Relaxed structures from a DFT study of interstitial B at the 1/2⟨110⟩ edge dislocation in Cu (Fm-3m)

They can include metastable forms and reference structures, such as a clean host or a free molecule. Learned potentials proposed many of the starting structures, and made any amorphous part.

The defect in the dipole's cell (BCu744), relaxed in PBEsol with the first 498 atoms held:
745
Lattice="39.2928 0 0 0.0652 24.6673 2.1821 0 0 8.7284" pbc="T T T"
Cu 5.089 1.185 0.643
Cu 7.713 1.241 0.63
Cu 12.999 1.242 0.629
Cu 15.63 1.194 0.639
Cu 10.354 1.254 0.627
Cu 18.799 7.198 0.646
Cu 33.928 0.782 0.716
Cu 36.534 0.855 0.705
Cu 39.145 0.963 0.687
Cu 2.47 1.083 0.664
Cu 4.413 7.314 0.707
Cu 16.393 7.328 0.745
Cu 6.801 7.376 0.841
Cu 14.007 7.36 0.882
Cu 9.194 7.347 0.952
Cu 11.606 7.337 0.968
Cu 11.69 3.262 1.247
Cu 1.09 3.043 1.344
Cu 3.714 3.163 1.313
Cu 6.355 3.248 1.277
Cu 14.358 3.248 1.267
Cu 17.007 3.177 1.303
Cu 9.016 3.266 1.251
Cu 25.071 9.005 1.345
Cu 27.552 8.967 1.328
Cu 30.038 8.955 1.322
Cu 32.524 8.962 1.328
Cu 35.009 8.998 1.342
Cu 32.599 2.797 1.386
Cu 35.184 2.846 1.381
Cu 37.776 2.931 1.367
Cu 22.6 9.085 1.366
Cu 37.483 9.075 1.36
Cu 0.648 9.191 1.385
Cu 20.147 9.207 1.397
Cu 3.089 9.328 1.43
Cu 17.708 9.346 1.448
Cu 34.923 15.206 1.37
Cu 37.361 15.303 1.44
Cu 5.526 9.432 1.498
Cu 15.269 9.433 1.52
Cu 0.508 15.44 1.487
Cu 2.964 15.559 1.514
Cu 5.437 15.64 1.531
Cu 15.375 15.643 1.532
Cu 7.921 15.679 1.546
Cu 12.893 15.679 1.548
Cu 10.399 9.442 1.607
Cu 12.832 9.444 1.587
Cu 7.966 9.455 1.571
Cu 10.407 15.689 1.554
Cu 10.356 5.27 1.825
Cu 13.034 5.269 1.841
Cu 4.961 5.233 1.935
Cu 15.742 5.24 1.909
Cu 7.671 5.276 1.856
Cu 21.044 5.02 2.031
Cu 38.989 5.01 2.039
Cu 2.3 5.124 2.001
Cu 18.425 5.138 1.986
Cu 31.298 4.831 2.073
Cu 33.853 4.858 2.071
Cu 36.414 4.918 2.061
Cu 28.811 11.034 2.053
Cu 31.277 11.031 2.054
Cu 33.744 11.046 2.075
Cu 36.209 11.102 2.103
Cu 38.665 11.208 2.132
Cu 1.818 11.341 2.164
Cu 18.982 11.357 2.171
Cu 4.266 11.46 2.203
Cu 6.72 11.522 2.248
Cu 16.533 11.468 2.212
Cu 36.041 17.319 2.158
Cu 38.456 17.451 2.243
Cu 35.344 23.451 2.234
Cu 37.963 23.549 2.213
Cu 1.288 23.669 2.191
Cu 3.9 23.779 2.171
Cu 6.506 23.856 2.16
Cu 9.114 23.892 2.158
Cu 11.727 23.894 2.159
Cu 14.338 23.862 2.16
Cu 9.175 11.532 2.286
Cu 11.625 11.528 2.291
Cu 14.078 11.518 2.26
Cu 1.626 17.575 2.27
Cu 4.123 17.67 2.273
Cu 6.636 17.729 2.274
Cu 14.188 17.732 2.275
Cu 9.154 17.755 2.276
Cu 11.671 17.755 2.277
Cu 3.779 1.138 2.835
Cu 6.399 1.22 2.817
Cu 14.316 1.224 2.814
Cu 9.031 1.251 2.81
Cu 11.678 1.251 2.809
Cu 24.998 6.94 2.784
Cu 27.512 6.899 2.781
Cu 30.03 6.886 2.78
Cu 32.547 6.896 2.782
Cu 35.064 6.934 2.784
Cu 22.495 7.017 2.787
Cu 37.572 7.008 2.784
Cu 0.765 7.115 2.794
Cu 20.02 7.13 2.805
Cu 3.209 7.248 2.841
Cu 32.5 13.112 2.784
Cu 34.956 13.138 2.828
Cu 35.231 0.814 2.894
Cu 37.838 0.906 2.879
Cu 1.16 1.023 2.858
Cu 17.591 7.269 2.869
Cu 37.408 13.226 2.871
Cu 0.561 13.357 2.907
Cu 3.01 13.484 2.937
Cu 5.608 7.36 2.953
Cu 15.2 7.36 2.996
Cu 5.47 13.57 2.965
Cu 7.936 13.607 2.993
Cu 10.403 13.612 3.007
Cu 12.869 13.604 2.997
Cu 15.334 13.572 2.97
Cu 0.148 19.567 3.039
Cu 2.738 19.674 3.008
Cu 5.306 19.753 2.991
Cu 7.864 19.8 2.985
Cu 10.417 19.815 2.985
Cu 12.971 19.803 2.987
Cu 12.81 7.347 3.118
Cu 7.995 7.365 3.088
Cu 36.807 19.45 3.092
Cu 10.399 7.336 3.155
Cu 7.683 3.263 3.444
Cu 10.353 3.264 3.428
Cu 13.026 3.259 3.437
Cu 39.077 2.984 3.539
Cu 2.4 3.104 3.512
Cu 5.032 3.214 3.477
Cu 15.685 3.222 3.467
Cu 23.833 9.04 3.537
Cu 26.311 8.982 3.518
Cu 28.795 8.958 3.506
Cu 31.281 8.956 3.506
Cu 33.767 8.975 3.517
Cu 36.248 9.031 3.533
Cu 33.703 15.189 3.514
Cu 33.891 2.817 3.567
Cu 36.479 2.884 3.558
Cu 21.371 9.142 3.562
Cu 38.715 9.129 3.553
Cu 1.87 9.259 3.587
Cu 18.926 9.278 3.602
Cu 4.307 9.389 3.643
Cu 36.143 15.245 3.589
Cu 38.58 15.371 3.648
Cu 14.05 9.445 3.74
Cu 16.489 9.4 3.664
Cu 6.747 9.452 3.719
Cu 1.733 15.503 3.684
Cu 4.199 15.605 3.705
Cu 6.678 15.664 3.721
Cu 9.164 15.687 3.733
Cu 11.65 15.686 3.735
Cu 14.135 15.665 3.723
Cu 38.032 21.527 3.731
Cu 1.356 21.648 3.703
Cu 3.956 21.751 3.683
Cu 6.545 21.821 3.673
Cu 14.296 21.827 3.674
Cu 9.128 21.856 3.671
Cu 11.711 21.858 3.672
Cu 9.183 9.448 3.778
Cu 11.615 9.441 3.786
Cu 35.399 21.422 3.766
Cu 9.018 5.274 4.016
Cu 11.693 5.269 4.009
Cu 17.093 5.196 4.133
Cu 6.315 5.265 4.074
Cu 14.385 5.262 4.051
Cu 35.132 4.884 4.25
Cu 37.699 4.961 4.234
Cu 0.993 5.065 4.204
Cu 19.741 5.077 4.194
Cu 3.622 5.183 4.154
Cu 30.044 11.031 4.232
Cu 32.511 11.035 4.245
Cu 30.021 4.828 4.255
Cu 32.575 4.841 4.255
Cu 34.978 11.068 4.271
Cu 37.438 11.149 4.3
Cu 0.595 11.273 4.329
Cu 20.205 11.288 4.336
Cu 34.846 17.277 4.274
Cu 5.203 23.822 4.347
Cu 7.809 23.879 4.34
Cu 10.42 23.897 4.341
Cu 13.033 23.882 4.341
Cu 3.041 11.406 4.365
Cu 17.758 11.419 4.373
Cu 5.492 11.499 4.407
Cu 15.305 11.501 4.418
Cu 37.243 17.382 4.391
Cu 0.389 17.517 4.444
Cu 36.653 23.495 4.406
Cu 39.272 23.609 4.384
Cu 2.595 23.727 4.363
Cu 7.948 11.531 4.452
Cu 10.4 11.53 4.475
Cu 12.851 11.526 4.461
Cu 2.872 17.626 4.455
Cu 5.379 17.704 4.455
Cu 7.895 17.745 4.457
Cu 12.93 17.747 4.459
Cu 10.413 17.758 4.459
Cu 2.47 1.083 5.029
Cu 5.089 1.185 5.007
Cu 7.713 1.241 4.994
Cu 12.999 1.242 4.993
Cu 15.63 1.194 5.003
Cu 10.354 1.254 4.991
Cu 26.254 6.915 4.964
Cu 28.771 6.889 4.962
Cu 31.288 6.888 4.963
Cu 33.806 6.911 4.966
Cu 23.744 6.974 4.967
Cu 36.32 6.966 4.966
Cu 21.253 7.069 4.975
Cu 38.819 7.058 4.969
Cu 1.993 7.179 4.992
Cu 18.799 7.198 5.011
Cu 33.728 13.119 4.987
Cu 36.183 13.174 5.033
Cu 33.928 0.782 5.08
Cu 36.534 0.855 5.07
Cu 39.145 0.963 5.051
Cu 4.413 7.314 5.071
Cu 16.393 7.328 5.109
Cu 38.631 13.289 5.072
Cu 1.784 13.423 5.105
Cu 4.239 13.533 5.133
Cu 16.565 13.54 5.136
Cu 6.801 7.376 5.206
Cu 14.007 7.36 5.246
Cu 6.703 13.594 5.162
Cu 9.17 13.612 5.185
Cu 11.636 13.61 5.187
Cu 14.101 13.593 5.167
Cu 38.132 19.508 5.243
Cu 1.447 19.623 5.204
Cu 4.023 19.717 5.18
Cu 6.586 19.781 5.169
Cu 9.141 19.811 5.166
Cu 11.694 19.812 5.167
Cu 14.249 19.785 5.171
Cu 9.194 7.347 5.316
Cu 11.606 7.337 5.332
Cu 35.464 19.403 5.313
Cu 6.355 3.248 5.641
Cu 14.358 3.248 5.632
Cu 9.016 3.266 5.615
Cu 11.69 3.262 5.612
Cu 35.184 2.846 5.746
Cu 37.776 2.931 5.731
Cu 1.09 3.043 5.708
Cu 3.714 3.163 5.677
Cu 17.007 3.177 5.668
Cu 25.071 9.005 5.709
Cu 27.552 8.967 5.693
Cu 30.038 8.955 5.686
Cu 32.524 8.962 5.692
Cu 35.009 8.998 5.707
Cu 22.6 9.085 5.73
Cu 37.483 9.075 5.724
Cu 34.923 15.206 5.734
Cu 32.599 2.797 5.75
Cu 0.648 9.191 5.75
Cu 20.147 9.207 5.761
Cu 3.089 9.328 5.794
Cu 17.708 9.346 5.812
Cu 37.361 15.303 5.804
Cu 5.526 9.432 5.862
Cu 15.269 9.433 5.884
Cu 7.966 9.455 5.936
Cu 0.508 15.44 5.851
Cu 2.964 15.559 5.878
Cu 5.437 15.64 5.896
Cu 15.375 15.643 5.896
Cu 7.921 15.679 5.91
Cu 10.407 15.689 5.918
Cu 12.893 15.679 5.912
Cu 36.717 21.469 5.93
Cu 39.343 21.589 5.898
Cu 2.658 21.703 5.874
Cu 5.251 21.791 5.859
Cu 7.837 21.843 5.854
Cu 13.003 21.847 5.855
Cu 10.42 21.861 5.854
Cu 10.399 9.442 5.971
Cu 12.832 9.444 5.951
Cu 7.671 5.276 6.22
Cu 10.356 5.27 6.189
Cu 13.034 5.268 6.205
Cu 18.425 5.138 6.35
Cu 4.961 5.233 6.299
Cu 15.742 5.24 6.273
Cu 31.298 4.831 6.437
Cu 33.853 4.858 6.435
Cu 36.414 4.918 6.425
Cu 21.044 5.02 6.395
Cu 38.989 5.01 6.403
Cu 2.3 5.124 6.365
Cu 28.811 11.034 6.417
Cu 31.277 11.031 6.418
Cu 33.744 11.046 6.439
Cu 36.209 11.102 6.468
Cu 38.665 11.208 6.496
Cu 1.818 11.341 6.528
Cu 18.982 11.357 6.535
Cu 36.041 17.319 6.522
Cu 3.9 23.779 6.536
Cu 6.506 23.856 6.524
Cu 9.114 23.892 6.523
Cu 11.727 23.894 6.523
Cu 14.338 23.862 6.525
Cu 4.266 11.46 6.567
Cu 6.72 11.522 6.612
Cu 9.175 11.532 6.65
Cu 14.078 11.518 6.624
Cu 16.533 11.468 6.577
Cu 38.456 17.451 6.607
Cu 1.626 17.575 6.634
Cu 4.123 17.67 6.637
Cu 6.636 17.729 6.638
Cu 14.188 17.732 6.639
Cu 9.154 17.755 6.641
Cu 11.671 17.755 6.642
Cu 35.344 23.451 6.598
Cu 37.963 23.549 6.577
Cu 1.288 23.669 6.555
Cu 11.625 11.528 6.655
Cu 24.998 6.94 7.148
Cu 27.512 6.899 7.145
Cu 30.03 6.886 7.144
Cu 32.547 6.896 7.146
Cu 35.064 6.934 7.148
Cu 37.572 7.008 7.148
Cu 32.5 13.112 7.148
Cu 37.838 0.906 7.243
Cu 1.16 1.023 7.222
Cu 3.779 1.138 7.199
Cu 6.399 1.22 7.181
Cu 14.316 1.224 7.178
Cu 9.031 1.251 7.173
Cu 11.678 1.251 7.173
Cu 22.495 7.017 7.151
Cu 0.765 7.115 7.157
Cu 20.02 7.13 7.168
Cu 3.209 7.248 7.204
Cu 17.591 7.269 7.233
Cu 34.956 13.138 7.192
Cu 37.408 13.226 7.235
Cu 35.231 0.814 7.258
Cu 5.608 7.36 7.316
Cu 0.561 13.357 7.271
Cu 3.01 13.484 7.302
Cu 5.47 13.57 7.33
Cu 15.334 13.572 7.334
Cu 7.864 19.8 7.349
Cu 10.417 19.815 7.349
Cu 15.2 7.36 7.36
Cu 7.936 13.607 7.357
Cu 10.403 13.612 7.371
Cu 12.869 13.604 7.362
Cu 0.148 19.567 7.403
Cu 2.738 19.674 7.372
Cu 5.306 19.753 7.355
Cu 12.971 19.803 7.351
Cu 10.399 7.336 7.519
Cu 12.809 7.347 7.482
Cu 7.995 7.365 7.452
Cu 36.807 19.45 7.456
Cu 5.032 3.214 7.841
Cu 15.685 3.222 7.83
Cu 7.683 3.263 7.808
Cu 10.353 3.264 7.792
Cu 13.026 3.259 7.801
Cu 33.891 2.817 7.931
Cu 36.479 2.884 7.921
Cu 39.077 2.984 7.902
Cu 2.4 3.104 7.875
Cu 23.833 9.04 7.901
Cu 26.311 8.982 7.882
Cu 28.795 8.958 7.869
Cu 31.281 8.956 7.869
Cu 33.767 8.975 7.881
Cu 36.248 9.031 7.896
Cu 21.371 9.142 7.926
Cu 38.715 9.129 7.917
Cu 33.703 15.189 7.878
Cu 1.87 9.259 7.951
Cu 18.926 9.278 7.965
Cu 4.307 9.389 8.007
Cu 16.489 9.4 8.028
Cu 36.143 15.245 7.954
Cu 38.58 15.371 8.013
Cu 1.733 15.503 8.049
Cu 3.956 21.751 8.048
Cu 6.545 21.821 8.037
Cu 14.296 21.827 8.038
Cu 9.128 21.856 8.036
Cu 11.711 21.858 8.036
Cu 9.183 9.448 8.142
Cu 14.05 9.445 8.104
Cu 6.747 9.452 8.083
Cu 4.199 15.605 8.07
Cu 6.678 15.664 8.086
Cu 9.164 15.687 8.098
Cu 11.65 15.686 8.099
Cu 14.135 15.665 8.088
Cu 35.399 21.422 8.13
Cu 38.032 21.527 8.095
Cu 1.356 21.648 8.067
Cu 11.615 9.441 8.15
Cu 6.315 5.265 8.438
Cu 9.018 5.274 8.38
Cu 11.693 5.269 8.373
Cu 14.385 5.262 8.414
Cu 3.622 5.183 8.518
Cu 17.093 5.196 8.497
Cu 30.021 4.828 8.618
Cu 32.575 4.841 8.619
Cu 35.132 4.884 8.613
Cu 37.699 4.961 8.597
Cu 0.993 5.065 8.568
Cu 19.741 5.077 8.558
Cu 30.044 11.031 8.596
Cu 32.511 11.035 8.608
Cu 34.978 11.068 8.635
Cu 34.846 17.277 8.638
Cu 37.438 11.149 8.663
Cu 0.595 11.273 8.693
Cu 20.205 11.288 8.699
Cu 3.041 11.406 8.729
Cu 17.758 11.419 8.737
Cu 39.272 23.609 8.749
Cu 2.595 23.727 8.727
Cu 5.203 23.822 8.711
Cu 7.809 23.879 8.705
Cu 10.42 23.897 8.706
Cu 13.033 23.882 8.706
Cu 5.492 11.499 8.771
Cu 7.948 11.531 8.816
Cu 10.4 11.53 8.839
Cu 12.851 11.526 8.825
Cu 15.305 11.501 8.782
Cu 37.243 17.382 8.756
Cu 0.389 17.517 8.809
Cu 2.872 17.626 8.82
Cu 5.379 17.704 8.82
Cu 7.895 17.745 8.822
Cu 12.93 17.747 8.823
Cu 10.413 17.758 8.824
Cu 36.653 23.495 8.771
Cu 26.254 6.915 9.328
Cu 28.771 6.889 9.326
Cu 31.288 6.888 9.327
Cu 33.806 6.911 9.329
Cu 23.744 6.974 9.331
Cu 36.32 6.966 9.33
Cu 21.253 7.069 9.338
Cu 38.819 7.058 9.332
Cu 1.993 7.179 9.356
Cu 33.728 13.119 9.352
Cu 36.183 13.174 9.398
Cu 38.631 13.289 9.437
Cu 1.784 13.423 9.47
Cu 4.239 13.533 9.498
Cu 16.565 13.54 9.501
Cu 6.703 13.594 9.527
Cu 9.17 13.612 9.549
Cu 14.101 13.593 9.532
Cu 4.023 19.717 9.545
Cu 6.586 19.781 9.534
Cu 9.141 19.811 9.531
Cu 11.694 19.812 9.532
Cu 14.249 19.785 9.536
Cu 11.636 13.61 9.552
Cu 38.132 19.508 9.608
Cu 1.447 19.623 9.568
Cu 35.464 19.403 9.677
Cu 2.658 21.703 10.239
Cu 5.251 21.791 10.224
Cu 7.837 21.843 10.218
Cu 13.003 21.847 10.22
Cu 10.42 21.861 10.219
Cu 36.717 21.469 10.295
Cu 39.343 21.589 10.263
Cu 26.099 0.791 0.704
Cu 28.716 0.763 0.714
Cu 31.324 0.755 0.717
Cu 23.489 0.864 0.691
Cu 20.871 0.979 0.677
Cu 18.249 1.1 0.659
Cu 19.638 3.059 1.336
Cu 27.432 2.805 1.379
Cu 30.018 2.788 1.384
Cu 22.252 2.942 1.358
Cu 24.846 2.855 1.372
Cu 25.179 15.199 1.366
Cu 22.739 15.303 1.433
Cu 20.299 15.445 1.479
Cu 17.845 15.566 1.507
Cu 28.845 17.309 1.914
Cu 31.26 17.292 1.928
Cu 26.443 17.268 2
Cu 33.654 17.266 2.026
Cu 28.744 4.835 2.071
Cu 23.626 4.927 2.054
Cu 26.189 4.865 2.066
Cu 23.883 11.108 2.108
Cu 26.346 11.052 2.076
Cu 21.428 11.217 2.137
Cu 24.055 17.305 2.143
Cu 21.634 17.449 2.232
Cu 27.461 23.423 2.241
Cu 24.81 23.451 2.228
Cu 22.172 23.565 2.198
Cu 19.548 23.689 2.187
Cu 16.941 23.794 2.171
Cu 19.177 17.582 2.255
Cu 16.691 17.675 2.265
Cu 30.094 23.397 2.25
Cu 32.727 23.403 2.25
B 24.775 20.291 2.389
Cu 16.938 1.154 2.831
Cu 25.143 13.141 2.828
Cu 27.597 13.119 2.782
Cu 30.049 13.112 2.764
Cu 24.794 0.827 2.881
Cu 27.416 0.783 2.895
Cu 30.027 0.759 2.902
Cu 32.631 0.766 2.901
Cu 22.173 0.929 2.871
Cu 19.558 1.042 2.853
Cu 22.69 13.229 2.871
Cu 20.244 13.366 2.905
Cu 17.794 13.494 2.938
Cu 20.623 19.579 3.019
Cu 18.069 19.685 3
Cu 15.519 19.761 2.989
Cu 23.159 19.404 3.085
Cu 28.812 19.378 3.243
Cu 31.442 19.367 3.228
Cu 34.121 19.374 3.169
Cu 26.249 19.342 3.3
Cu 23.55 2.894 3.549
Cu 20.945 3.001 3.532
Cu 18.323 3.122 3.503
Cu 26.401 15.198 3.508
Cu 28.836 15.202 3.457
Cu 31.269 15.191 3.46
Cu 26.14 2.825 3.559
Cu 28.728 2.795 3.566
Cu 31.311 2.791 3.569
Cu 23.958 15.243 3.585
Cu 21.521 15.371 3.643
Cu 19.076 15.514 3.676
Cu 16.612 15.61 3.701
Cu 22.071 21.553 3.734
Cu 19.463 21.668 3.698
Cu 16.875 21.765 3.682
Cu 27.476 21.417 3.827
Cu 30.114 21.39 3.815
Cu 32.761 21.382 3.8
Cu 24.771 21.512 3.902
Cu 27.65 17.301 4.131
Cu 30.06 17.299 4.092
Cu 24.908 4.889 4.245
Cu 22.338 4.97 4.227
Cu 27.578 11.041 4.244
Cu 32.462 17.275 4.151
Cu 27.466 4.845 4.251
Cu 25.113 11.074 4.274
Cu 22.654 11.157 4.304
Cu 25.249 17.272 4.255
Cu 15.638 23.834 4.347
Cu 22.847 17.365 4.396
Cu 20.414 17.526 4.431
Cu 17.939 17.635 4.444
Cu 28.788 23.416 4.434
Cu 31.417 23.401 4.436
Cu 34.039 23.422 4.426
Cu 23.468 23.534 4.405
Cu 26.157 23.461 4.43
Cu 20.855 23.632 4.376
Cu 18.243 23.746 4.361
Cu 15.44 17.707 4.452
Cu 28.825 13.112 4.949
Cu 20.869 0.979 5.045
Cu 18.248 1.101 5.024
Cu 26.37 13.127 4.985
Cu 31.275 13.109 4.951
Cu 23.915 13.179 5.033
Cu 26.096 0.781 5.063
Cu 28.713 0.755 5.078
Cu 31.327 0.756 5.085
Cu 23.491 0.857 5.054
Cu 21.467 13.296 5.072
Cu 19.02 13.436 5.103
Cu 21.934 19.514 5.224
Cu 19.353 19.637 5.192
Cu 16.795 19.727 5.175
Cu 24.669 19.414 5.31
Cu 30.117 19.371 5.425
Cu 32.775 19.364 5.387
Cu 27.489 19.375 5.456
Cu 30.055 15.196 5.633
Cu 24.847 2.847 5.738
Cu 27.431 2.799 5.743
Cu 30.016 2.784 5.749
Cu 22.253 2.939 5.722
Cu 19.638 3.059 5.701
Cu 25.179 15.21 5.73
Cu 27.625 15.192 5.655
Cu 32.486 15.186 5.664
Cu 22.74 15.301 5.805
Cu 20.301 15.45 5.843
Cu 17.846 15.566 5.871
Cu 23.379 21.485 5.941
Cu 20.762 21.608 5.89
Cu 18.166 21.72 5.872
Cu 15.583 21.801 5.859
Cu 26.119 21.39 5.992
Cu 28.794 21.394 5.999
Cu 31.44 21.382 5.994
Cu 34.083 21.393 5.967
Cu 28.859 17.296 6.282
Cu 31.265 17.291 6.292
Cu 28.743 4.833 6.435
Cu 23.626 4.925 6.418
Cu 26.188 4.862 6.43
Cu 26.345 11.051 6.439
Cu 26.457 17.271 6.353
Cu 33.657 17.266 6.391
Cu 23.882 11.107 6.471
Cu 21.427 11.216 6.501
Cu 24.065 17.324 6.506
Cu 16.941 23.794 6.535
Cu 21.64 17.455 6.598
Cu 19.181 17.584 6.621
Cu 16.691 17.675 6.63
Cu 24.806 23.442 6.57
Cu 27.459 23.409 6.603
Cu 30.101 23.401 6.62
Cu 32.729 23.405 6.616
Cu 22.162 23.569 6.569
Cu 19.549 23.689 6.552
Cu 27.602 13.107 7.144
Cu 30.051 13.11 7.127
Cu 24.794 0.811 7.246
Cu 22.184 0.916 7.23
Cu 19.562 1.039 7.216
Cu 16.939 1.153 7.195
Cu 25.143 13.135 7.19
Cu 22.688 13.224 7.236
Cu 30.015 0.748 7.261
Cu 27.401 0.766 7.252
Cu 32.628 0.765 7.266
Cu 20.243 13.368 7.269
Cu 17.794 13.493 7.302
Cu 23.234 19.453 7.372
Cu 20.638 19.578 7.381
Cu 18.073 19.685 7.362
Cu 15.52 19.76 7.354
Cu 26.068 19.361 7.53
Cu 34.119 19.374 7.535
Cu 28.787 19.367 7.619
Cu 31.438 19.366 7.592
Cu 28.841 15.193 7.82
Cu 31.269 15.192 7.826
Cu 26.139 2.821 7.922
Cu 28.723 2.789 7.928
Cu 31.307 2.787 7.931
Cu 23.552 2.891 7.912
Cu 20.949 2.997 7.895
Cu 18.325 3.121 7.867
Cu 23.958 15.229 7.945
Cu 26.411 15.172 7.862
Cu 21.522 15.374 8.006
Cu 19.075 15.512 8.04
Cu 16.874 21.764 8.047
Cu 16.612 15.609 8.066
Cu 24.74 21.411 8.095
Cu 27.446 21.376 8.145
Cu 22.067 21.542 8.082
Cu 19.462 21.665 8.061
Cu 30.11 21.383 8.179
Cu 32.763 21.381 8.166
Cu 27.652 17.285 8.485
Cu 30.06 17.299 8.458
Cu 32.462 17.276 8.515
Cu 27.466 4.845 8.614
Cu 24.909 4.889 8.608
Cu 22.339 4.969 8.59
Cu 27.579 11.037 8.609
Cu 25.113 11.072 8.638
Cu 25.277 17.214 8.595
Cu 22.653 11.155 8.669
Cu 22.865 17.378 8.732
Cu 23.491 23.497 8.749
Cu 20.861 23.625 8.743
Cu 18.246 23.744 8.726
Cu 15.64 23.834 8.711
Cu 20.418 17.52 8.795
Cu 17.938 17.633 8.807
Cu 15.439 17.707 8.816
Cu 26.126 23.419 8.761
Cu 28.766 23.393 8.791
Cu 31.412 23.397 8.801
Cu 34.038 23.422 8.791
Cu 26.371 13.12 9.349
Cu 28.823 13.113 9.315
Cu 31.274 13.11 9.317
Cu 23.915 13.173 9.398
Cu 21.467 13.296 9.436
Cu 19.019 13.434 9.468
Cu 24.531 19.301 9.469
Cu 16.797 19.726 9.539
Cu 21.916 19.503 9.56
Cu 19.353 19.634 9.552
Cu 27.433 19.359 9.76
Cu 30.108 19.37 9.786
Cu 32.771 19.365 9.751
Cu 27.619 15.195 10.019
Cu 30.051 15.2 10
Cu 32.485 15.187 10.029
Cu 18.166 21.719 10.234
Cu 15.583 21.801 10.224
Cu 26.169 21.419 10.289
Cu 34.083 21.393 10.332
Cu 23.37 21.477 10.261
Cu 20.763 21.606 10.256
Cu 28.778 21.383 10.354
Cu 31.434 21.38 10.356
